Relaxed surfaces of Mn7ZnN2 (P4/mmm)

Miller indices refer to the conventional cell with roughly a = 4.0 Å, c = 7.9 Å. A slab's termination, or an adsorbate's site, needn't be the most stable one. Unless it was free, the lattice is the bulk crystal's, which may come from another functional.

A (001) slab (14 Mn, 4 N and 2 Zn atoms, net moment 24.6 μB), relaxed in r2SCAN+rVV10 with the first 10 atoms held:
20
Lattice="3.9504 0 0 0 3.9504 0 0 0 27.7134" pbc="T T F"
N 0 0 10.941
Mn 1.975 0 10.863
Mn 0 1.975 10.863
Mn 0 0 12.885
Zn 1.975 1.975 12.885
N 0 0 14.829
Mn 1.975 0 14.907
Mn 0 1.975 14.907
Mn 0 0 16.729
Mn 1.975 1.975 16.729
N 0 0 7.068
Mn 1.975 0 7.262
Mn 0 1.975 7.262
Mn 0 0 9.028
Mn 1.975 1.975 9.059
N 0 0 18.622
Mn 1.975 0 18.584
Mn 0 1.975 18.584
Zn 1.975 1.975 20.405
Mn 0 0 20.699

A (100) slab (21 Mn, 6 N and 3 Zn atoms, net moment 35.2 μB), relaxed in r2SCAN+rVV10 with the first 10 atoms held:
30
Lattice="3.9504 0 0 0 7.6885 0 0 0 24.1559" pbc="T T F"
Mn 0 0 11.09
Mn 1.975 1.822 11.09
N 0 1.901 11.09
Mn 0 3.844 11.09
N 0 5.788 11.09
Mn 1.975 5.867 11.09
Mn 1.975 0 13.066
Mn 0 1.822 13.066
Zn 1.975 3.844 13.066
Mn 0 5.867 13.066
Mn 0 0 7.145
N 0 1.912 7.074
Mn 1.975 1.86 7.124
N 0 5.776 7.074
Mn 1.975 5.829 7.124
Mn 0 3.844 7.186
Mn 0 1.822 9.108
Zn 1.975 3.844 9.116
Mn 0 5.867 9.108
Mn 1.975 0 9.194
Mn 0 0 15.028
N 0 1.9 15.024
N 0 5.789 15.024
Mn 1.975 1.824 15.084
Mn 0 3.844 15.053
Mn 1.975 5.864 15.084
Zn 1.975 3.844 16.863
Mn 1.975 0 16.999
Mn 0 1.9 17.152
Mn 0 5.789 17.152
